Relaxed structures from a DFT study of the Al vacancy at the threading edge (a-type) dislocation in AlN (P63mc)

They can include metastable forms and reference structures, such as a clean host or a free molecule. Learned potentials proposed many of the starting structures, and made any amorphous part.

The defect in the dipole's cell (Al339N340, charge +2, net moment 3 μB), relaxed in r2SCAN:
679
Lattice="26.4386 0 -0.0002 1.6211 26.9622 -0.0001 0 0 9.9566" pbc="T T T"
Al 9.013 9.07 0.022
Al 23.709 13.508 0.003
Al 1.502 16.63 0.005
Al 20.324 21.954 0.005
N 9.007 9.072 1.848
N 22.296 16.304 1.83
N 21.144 19.209 1.781
N 26.222 19.268 1.827
N 18.877 0.23 1.899
N 22.145 0.173 1.899
N 25.424 0.223 1.9
N 2.311 0.372 1.899
N 15.572 0.386 1.898
N 5.648 0.551 1.899
N 8.955 0.645 1.901
N 12.254 0.568 1.899
N 20.538 2.842 1.894
N 23.776 2.83 1.894
N 0.602 2.903 1.897
N 17.287 2.936 1.896
N 3.916 3.06 1.9
N 13.991 3.102 1.898
N 7.28 3.275 1.903
N 10.637 3.302 1.902
N 18.985 5.545 1.891
N 22.171 5.485 1.889
N 25.363 5.505 1.892
N 2.147 5.612 1.899
N 15.776 5.678 1.898
N 5.435 5.821 1.911
N 12.492 5.891 1.909
N 9.004 6.261 1.934
N 20.66 8.204 1.88
N 23.731 8.17 1.881
N 26.796 8.244 1.882
N 17.617 8.33 1.879
N 3.368 8.424 1.878
N 14.63 8.517 1.873
N 6.256 8.712 1.857
N 11.768 8.793 1.851
N 22.215 10.881 1.873
N 25.204 10.903 1.876
N 19.243 11.006 1.872
N 1.718 11.081 1.877
N 16.304 11.203 1.874
N 4.622 11.343 1.875
N 13.399 11.429 1.869
N 7.508 11.621 1.861
N 10.5 11.651 1.858
N 23.706 13.566 1.874
N 20.78 13.668 1.862
N 26.618 13.73 1.872
N 17.871 13.894 1.872
N 3.079 14 1.879
N 14.949 14.099 1.871
N 6.004 14.232 1.872
N 9.004 14.326 1.869
N 12.009 14.278 1.868
N 25.102 16.368 1.856
N 19.441 16.572 1.873
N 1.522 16.652 1.889
N 16.514 16.774 1.872
N 4.466 16.867 1.878
N 13.544 16.928 1.872
N 7.478 16.984 1.875
N 10.52 17.003 1.873
N 18.21 19.424 1.857
N 2.785 19.482 1.866
N 5.863 19.61 1.878
N 15.178 19.564 1.873
N 8.977 19.669 1.879
N 12.091 19.652 1.878
N 23.78 21.736 1.887
N 20.332 21.914 1.921
N 27.2 21.963 1.916
N 17.002 22.131 1.893
N 4.087 22.163 1.895
N 7.337 22.279 1.89
N 10.555 22.312 1.888
N 13.766 22.261 1.888
N 22.112 24.479 1.907
N 25.412 24.487 1.908
N 18.783 24.639 1.901
N 2.321 24.655 1.902
N 5.649 24.83 1.896
N 15.471 24.825 1.895
N 8.936 24.936 1.895
N 12.197 24.936 1.894
Al 19.592 18.374 2.44
Al 18.898 2.037 2.474
Al 22.153 1.981 2.474
Al 25.416 2.028 2.475
Al 2.281 2.168 2.477
Al 15.612 2.187 2.475
Al 5.621 2.349 2.479
Al 12.289 2.374 2.476
Al 8.963 2.457 2.478
Al 20.565 4.639 2.475
Al 23.769 4.626 2.476
Al 0.552 4.696 2.479
Al 17.356 4.732 2.477
Al 3.817 4.845 2.487
Al 14.104 4.892 2.483
Al 7.149 5.047 2.522
Al 10.747 5.093 2.502
Al 19.1 7.341 2.477
Al 22.186 7.277 2.477
Al 25.285 7.297 2.479
Al 1.923 7.402 2.483
Al 16.054 7.473 2.478
Al 4.93 7.59 2.489
Al 13.078 7.657 2.483
Al 7.774 7.894 2.507
Al 10.279 7.944 2.509
Al 20.694 9.992 2.476
Al 23.716 9.954 2.478
Al 26.731 10.033 2.48
Al 17.712 10.129 2.474
Al 3.253 10.224 2.48
Al 14.774 10.323 2.474
Al 6.157 10.505 2.481
Al 11.877 10.576 2.478
Al 9.013 10.786 2.487
Al 22.214 12.651 2.478
Al 25.207 12.675 2.482
Al 19.26 12.794 2.47
Al 1.709 12.872 2.478
Al 16.343 13.007 2.47
Al 4.614 13.14 2.477
Al 13.425 13.223 2.472
Al 7.527 13.381 2.479
Al 10.498 13.409 2.478
Al 23.714 15.316 2.483
Al 20.786 15.434 2.469
Al 26.624 15.5 2.484
Al 17.905 15.693 2.47
Al 3.069 15.794 2.482
Al 14.98 15.896 2.469
Al 6.006 16.012 2.477
Al 9.005 16.102 2.475
Al 12.014 16.057 2.472
Al 22.301 18.016 2.481
Al 1.383 18.451 2.458
Al 16.643 18.572 2.461
Al 4.369 18.655 2.469
Al 13.608 18.716 2.466
Al 7.438 18.768 2.47
Al 10.53 18.787 2.469
Al 21.996 20.831 2.485
Al 25.582 20.969 2.479
Al 18.584 21.195 2.456
Al 2.499 21.254 2.467
Al 15.341 21.349 2.464
Al 5.748 21.394 2.469
Al 12.145 21.439 2.468
Al 8.955 21.456 2.469
Al 23.759 23.599 2.458
Al 20.411 23.72 2.468
Al 27.125 23.766 2.471
Al 17.082 23.924 2.468
Al 4.026 23.953 2.472
Al 7.315 24.07 2.471
Al 10.566 24.105 2.471
Al 13.809 24.054 2.47
Al 22.124 26.306 2.472
Al 25.408 26.313 2.473
Al 18.817 26.445 2.472
Al 2.295 26.457 2.474
Al 5.631 26.627 2.474
Al 15.502 26.625 2.472
Al 8.938 26.736 2.473
Al 12.212 26.737 2.472
Al 25.074 18.073 2.566
N 23.649 19.249 2.741
N 9.017 10.746 4.337
N 20.766 15.389 4.346
N 22.242 17.91 4.33
N 19.571 18.354 4.345
N 22.154 2.002 4.385
N 18.894 2.06 4.385
N 25.421 2.054 4.385
N 2.289 2.202 4.388
N 15.606 2.216 4.387
N 5.634 2.387 4.394
N 12.28 2.406 4.392
N 8.962 2.487 4.394
N 23.769 4.642 4.379
N 0.553 4.716 4.383
N 17.357 4.748 4.381
N 20.566 4.653 4.379
N 3.824 4.873 4.391
N 14.101 4.915 4.389
N 7.198 5.103 4.403
N 10.724 5.132 4.398
N 19.105 7.338 4.369
N 22.187 7.28 4.37
N 25.282 7.299 4.371
N 1.913 7.397 4.371
N 16.07 7.461 4.367
N 4.904 7.57 4.367
N 13.112 7.632 4.362
N 7.74 7.825 4.357
N 10.31 7.862 4.354
N 23.718 9.948 4.365
N 20.69 9.981 4.363
N 26.739 10.019 4.367
N 17.705 10.109 4.363
N 3.266 10.199 4.368
N 14.77 10.297 4.364
N 6.164 10.472 4.362
N 11.876 10.54 4.355
N 22.21 12.635 4.359
N 25.221 12.655 4.363
N 1.738 12.838 4.365
N 19.242 12.766 4.357
N 16.33 12.983 4.362
N 4.633 13.114 4.366
N 13.413 13.197 4.36
N 7.539 13.355 4.356
N 10.492 13.383 4.353
N 23.724 15.281 4.353
N 26.664 15.443 4.362
N 17.897 15.67 4.359
N 3.086 15.773 4.37
N 14.971 15.876 4.362
N 6.017 15.995 4.364
N 12.008 16.041 4.361
N 9.007 16.088 4.361
N 25.195 17.95 4.408
N 1.434 18.437 4.357
N 4.387 18.649 4.371
N 16.636 18.559 4.366
N 13.605 18.71 4.368
N 7.443 18.767 4.37
N 10.53 18.785 4.368
N 21.923 20.906 4.443
N 25.589 20.968 4.435
N 18.581 21.199 4.388
N 2.497 21.264 4.393
N 5.746 21.409 4.382
N 15.344 21.358 4.38
N 8.955 21.469 4.377
N 12.147 21.45 4.377
N 23.762 23.62 4.388
N 20.405 23.763 4.389
N 27.127 23.797 4.39
N 17.079 23.949 4.385
N 4.028 23.983 4.386
N 7.317 24.096 4.383
N 10.566 24.127 4.381
N 13.808 24.076 4.382
N 22.122 26.33 4.39
N 25.413 26.338 4.39
N 2.302 26.491 4.388
N 18.81 26.477 4.387
N 5.638 26.662 4.388
N 15.495 26.656 4.387
N 8.941 26.766 4.387
N 12.21 26.765 4.387
Al 23.698 18.954 4.676
Al 5.422 5.826 4.943
Al 12.516 5.894 4.935
Al 9.014 6.295 4.858
Al 9.011 9.017 4.938
Al 19.428 16.546 4.944
Al 22.146 0.202 4.964
Al 18.871 0.259 4.962
Al 25.431 0.257 4.963
Al 2.317 0.405 4.963
Al 15.567 0.414 4.961
Al 5.653 0.575 4.962
Al 12.251 0.589 4.96
Al 8.957 0.661 4.96
Al 0.602 2.927 4.962
Al 20.538 2.861 4.962
Al 23.777 2.851 4.962
Al 17.288 2.955 4.96
Al 3.916 3.083 4.962
Al 13.993 3.12 4.959
Al 7.283 3.297 4.956
Al 10.638 3.319 4.954
Al 22.171 5.493 4.961
Al 25.357 5.515 4.961
Al 2.134 5.621 4.959
Al 18.992 5.552 4.959
Al 15.793 5.683 4.954
Al 20.661 8.196 4.962
Al 23.728 8.165 4.964
Al 26.788 8.235 4.966
Al 17.627 8.317 4.961
Al 3.353 8.408 4.968
Al 14.653 8.499 4.962
Al 6.242 8.686 4.958
Al 11.785 8.761 4.953
Al 22.21 10.86 4.965
Al 25.21 10.882 4.969
Al 19.233 10.981 4.962
Al 1.731 11.053 4.968
Al 16.3 11.182 4.96
Al 4.632 11.323 4.965
Al 13.397 11.409 4.961
Al 7.521 11.597 4.966
Al 10.497 11.627 4.965
Al 23.709 13.525 4.966
Al 20.758 13.624 4.964
Al 26.652 13.678 4.974
Al 17.855 13.868 4.957
Al 3.102 13.974 4.966
Al 14.936 14.078 4.96
Al 6.023 14.215 4.965
Al 9.009 14.315 4.963
Al 12 14.262 4.962
Al 22.273 16.207 4.979
Al 25.15 16.244 5.008
Al 1.545 16.628 4.958
Al 16.503 16.756 4.959
Al 4.485 16.855 4.967
Al 13.537 16.917 4.962
Al 7.487 16.979 4.965
Al 10.52 16.998 4.963
Al 21.11 19.196 4.981
Al 26.323 19.242 5.011
Al 18.197 19.418 4.964
Al 2.822 19.483 4.976
Al 5.877 19.617 4.969
Al 15.172 19.563 4.964
Al 8.981 19.676 4.965
Al 12.09 19.656 4.963
Al 23.774 21.836 5.023
Al 20.293 21.973 4.964
Al 27.229 22.013 4.974
Al 4.097 22.194 4.968
Al 16.994 22.155 4.962
Al 7.341 22.3 4.964
Al 10.556 22.328 4.962
Al 13.764 22.277 4.961
Al 22.099 24.52 4.964
Al 25.424 24.531 4.965
Al 2.331 24.695 4.966
Al 18.772 24.676 4.962
Al 5.656 24.861 4.964
Al 15.466 24.85 4.962
Al 8.94 24.958 4.962
Al 12.196 24.955 4.961
N 23.671 19.063 6.54
N 6.248 8.713 6.843
N 11.777 8.795 6.834
N 9.007 9.076 6.797
N 13.401 11.43 6.848
N 7.508 11.622 6.842
N 10.501 11.652 6.839
N 23.706 13.546 6.838
N 20.776 13.656 6.848
N 9.004 14.327 6.847
N 12.01 14.279 6.846
N 22.287 16.262 6.843
N 19.445 16.568 6.838
N 16.517 16.775 6.85
N 18.873 0.235 6.877
N 22.145 0.177 6.878
N 25.427 0.228 6.878
N 2.313 0.373 6.877
N 15.57 0.389 6.876
N 5.648 0.549 6.878
N 8.955 0.644 6.879
N 12.253 0.568 6.878
N 20.537 2.843 6.872
N 23.777 2.831 6.873
N 0.603 2.904 6.875
N 17.286 2.937 6.874
N 3.917 3.059 6.879
N 13.989 3.102 6.878
N 7.279 3.272 6.884
N 10.636 3.302 6.882
N 18.985 5.545 6.869
N 22.171 5.484 6.868
N 25.363 5.504 6.87
N 2.147 5.611 6.877
N 15.775 5.678 6.875
N 5.437 5.821 6.887
N 12.489 5.893 6.883
N 9.023 6.274 6.896
N 20.66 8.201 6.859
N 23.731 8.167 6.86
N 26.795 8.241 6.862
N 17.618 8.329 6.861
N 3.365 8.422 6.865
N 14.634 8.517 6.86
N 22.214 10.874 6.85
N 25.205 10.897 6.853
N 19.242 11.002 6.853
N 1.719 11.077 6.858
N 16.305 11.204 6.854
N 4.621 11.343 6.855
N 26.624 13.718 6.859
N 17.871 13.893 6.851
N 3.08 13.998 6.858
N 14.95 14.1 6.85
N 6.005 14.233 6.851
N 25.112 16.312 6.87
N 1.523 16.649 6.854
N 4.467 16.868 6.855
N 13.546 16.928 6.851
N 7.478 16.985 6.854
N 10.521 17.003 6.852
N 21.187 19.237 6.867
N 26.25 19.286 6.891
N 18.241 19.417 6.862
N 2.779 19.475 6.874
N 5.862 19.609 6.865
N 15.188 19.562 6.86
N 8.977 19.669 6.861
N 12.094 19.651 6.86
N 23.764 21.825 6.914
N 20.305 21.945 6.873
N 27.213 21.983 6.879
N 17.001 22.13 6.871
N 4.087 22.163 6.874
N 7.337 22.278 6.869
N 10.555 22.312 6.867
N 13.767 22.26 6.867
N 22.103 24.496 6.883
N 25.419 24.505 6.884
N 18.777 24.647 6.877
N 2.324 24.66 6.879
N 5.65 24.83 6.875
N 15.47 24.825 6.874
N 8.936 24.936 6.874
N 12.197 24.935 6.873
Al 13.074 7.655 7.446
Al 7.785 7.884 7.412
Al 10.27 7.926 7.405
Al 6.158 10.504 7.45
Al 11.877 10.574 7.446
Al 9.014 10.776 7.449
Al 16.343 13.008 7.448
Al 13.426 13.223 7.448
Al 17.909 15.694 7.444
Al 14.983 15.897 7.447
Al 22.425 17.994 7.399
Al 24.988 18.068 7.403
Al 16.657 18.567 7.449
Al 13.614 18.715 7.449
Al 10.531 18.787 7.45
Al 21.936 20.981 7.413
Al 25.589 21.032 7.432
Al 18.581 21.202 7.444
Al 12.146 21.439 7.448
Al 15.342 21.35 7.446
Al 8.955 21.456 7.449
Al 17.08 23.925 7.45
Al 13.809 24.054 7.449
Al 18.896 2.041 7.453
Al 22.153 1.984 7.453
Al 25.418 2.031 7.454
Al 2.282 2.169 7.455
Al 15.611 2.189 7.453
Al 5.621 2.347 7.456
Al 12.288 2.374 7.453
Al 8.963 2.456 7.455
Al 20.565 4.64 7.453
Al 23.769 4.626 7.454
Al 0.552 4.696 7.457
Al 17.355 4.733 7.454
Al 3.817 4.845 7.46
Al 14.101 4.893 7.455
Al 7.141 5.043 7.487
Al 10.745 5.094 7.468
Al 19.1 7.34 7.456
Al 22.186 7.276 7.456
Al 25.285 7.295 7.458
Al 1.923 7.4 7.461
Al 16.054 7.471 7.455
Al 4.933 7.588 7.456
Al 20.693 9.988 7.455
Al 23.716 9.951 7.457
Al 26.732 10.029 7.459
Al 17.711 10.127 7.454
Al 3.255 10.223 7.458
Al 14.774 10.323 7.451
Al 22.214 12.642 7.455
Al 25.207 12.666 7.459
Al 19.256 12.789 7.452
Al 1.714 12.866 7.459
Al 4.615 13.14 7.453
Al 7.528 13.382 7.454
Al 10.498 13.409 7.452
Al 23.714 15.276 7.471
Al 20.777 15.421 7.451
Al 26.636 15.489 7.469
Al 3.067 15.795 7.453
Al 6.005 16.012 7.454
Al 9.005 16.102 7.452
Al 12.015 16.057 7.45
Al 19.622 18.341 7.458
Al 1.374 18.425 7.477
Al 4.366 18.651 7.457
Al 7.437 18.767 7.452
Al 2.496 21.257 7.451
Al 5.747 21.395 7.45
Al 23.76 23.646 7.465
Al 20.399 23.745 7.453
Al 27.129 23.779 7.456
Al 4.026 23.953 7.453
Al 7.315 24.069 7.451
Al 10.566 24.104 7.45
Al 22.119 26.317 7.453
Al 25.413 26.323 7.454
Al 2.298 26.461 7.454
Al 18.813 26.452 7.452
Al 5.631 26.626 7.453
Al 15.501 26.626 7.451
Al 8.938 26.735 7.452
Al 12.212 26.737 7.451
N 19.097 7.339 9.348
N 22.186 7.28 9.349
N 1.932 7.399 9.35
N 16.047 7.463 9.346
N 4.958 7.572 9.343
N 13.047 7.63 9.337
N 7.81 7.811 9.302
N 10.246 7.847 9.295
N 23.719 9.947 9.344
N 20.688 9.981 9.342
N 26.744 10.02 9.345
N 17.704 10.114 9.342
N 3.271 10.206 9.347
N 14.762 10.299 9.342
N 6.173 10.479 9.338
N 11.866 10.549 9.331
N 9.017 10.754 9.314
N 22.211 12.629 9.337
N 25.219 12.652 9.342
N 19.257 12.784 9.338
N 1.722 12.858 9.347
N 16.336 12.988 9.341
N 4.628 13.121 9.344
N 13.415 13.201 9.338
N 7.537 13.365 9.332
N 10.492 13.393 9.33
N 23.721 15.235 9.332
N 20.821 15.437 9.328
N 26.603 15.501 9.348
N 17.936 15.683 9.337
N 3.048 15.786 9.347
N 14.99 15.88 9.341
N 6 16.002 9.343
N 12.014 16.046 9.339
N 9.003 16.094 9.34
N 22.89 18.004 9.271
N 24.53 18.039 9.276
N 19.83 18.336 9.33
N 16.724 18.556 9.347
N 13.633 18.71 9.348
N 10.531 18.787 9.348
N 21.954 20.987 9.349
N 22.154 2.002 9.364
N 18.893 2.061 9.364
N 25.422 2.055 9.364
N 2.29 2.203 9.366
N 15.605 2.217 9.365
N 5.636 2.391 9.371
N 12.279 2.407 9.37
N 8.963 2.487 9.372
N 23.77 4.643 9.358
N 0.556 4.718 9.361
N 17.354 4.75 9.359
N 20.565 4.654 9.357
N 3.829 4.878 9.368
N 14.097 4.919 9.365
N 7.213 5.113 9.378
N 10.716 5.136 9.376
N 25.288 7.3 9.35
N 1.173 18.418 9.36
N 4.303 18.646 9.355
N 7.419 18.767 9.35
N 25.557 21.032 9.359
N 18.61 21.196 9.364
N 2.467 21.257 9.368
N 5.733 21.404 9.36
N 12.15 21.448 9.355
N 15.357 21.354 9.358
N 8.952 21.467 9.356
N 23.76 23.63 9.387
N 20.404 23.759 9.373
N 27.125 23.793 9.374
N 17.084 23.942 9.364
N 4.023 23.975 9.366
N 7.314 24.092 9.362
N 10.566 24.124 9.36
N 13.81 24.072 9.361
N 22.12 26.331 9.37
N 25.414 26.338 9.371
N 2.302 26.489 9.368
N 18.81 26.475 9.367
N 5.637 26.66 9.367
N 15.496 26.653 9.365
N 8.94 26.765 9.366
N 12.21 26.763 9.365
Al 22.145 0.201 9.942
Al 18.871 0.258 9.941
Al 25.43 0.255 9.942
Al 2.316 0.404 9.942
Al 15.568 0.413 9.94
Al 5.652 0.575 9.94
Al 12.252 0.587 9.938
Al 8.957 0.659 9.939
Al 0.602 2.928 9.941
Al 20.538 2.861 9.94
Al 23.777 2.851 9.941
Al 17.288 2.955 9.939
Al 3.915 3.084 9.941
Al 13.994 3.12 9.937
Al 7.285 3.294 9.936
Al 10.638 3.313 9.933
Al 22.171 5.494 9.939
Al 25.359 5.516 9.94
Al 2.136 5.621 9.94
Al 18.991 5.553 9.938
Al 15.791 5.681 9.935
Al 5.423 5.816 9.933
Al 12.513 5.875 9.926
Al 8.997 6.231 9.864
Al 20.657 8.197 9.94
Al 23.73 8.164 9.942
Al 26.798 8.236 9.944
Al 17.617 8.321 9.939
Al 3.371 8.415 9.945
Al 14.631 8.505 9.94
Al 6.263 8.718 9.948
Al 11.762 8.797 9.946
Al 22.209 10.858 9.944
Al 25.213 10.88 9.947
Al 19.236 10.99 9.939
Al 1.729 11.063 9.946
Al 16.297 11.184 9.939
Al 4.634 11.33 9.944
Al 13.394 11.415 9.94
Al 7.521 11.614 9.945
Al 10.496 11.645 9.943
Al 20.779 13.647 9.939
Al 26.628 13.705 9.948
Al 17.863 13.874 9.937
Al 3.094 13.981 9.946
Al 14.941 14.081 9.939
Al 6.018 14.22 9.945
Al 9.007 14.323 9.942
Al 12.002 14.267 9.941
Al 22.345 16.256 9.934
Al 19.475 16.551 9.944
Al 16.53 16.756 9.94
Al 4.46 16.854 9.949
Al 13.548 16.917 9.941
Al 7.476 16.98 9.944
Al 10.521 17 9.942
Al 21.475 19.23 9.908
Al 25.949 19.271 9.935
Al 18.334 19.402 9.931
Al 2.691 19.467 9.941
Al 5.835 19.611 9.943
Al 15.218 19.557 9.938
Al 8.972 19.674 9.941
Al 12.101 19.653 9.94
Al 23.756 21.773 9.913
Al 17.01 22.141 9.942
Al 4.08 22.179 9.945
Al 7.335 22.294 9.942
Al 10.556 22.325 9.94
Al 13.771 22.271 9.94
Al 22.103 24.515 9.945
Al 25.418 24.524 9.946
Al 2.326 24.689 9.945
Al 18.776 24.67 9.944
Al 15.469 24.845 9.94
Al 5.652 24.856 9.942
Al 8.938 24.955 9.94
Al 12.198 24.952 9.939
Al 25.064 16.301 9.95
Al 27.197 21.994 9.954
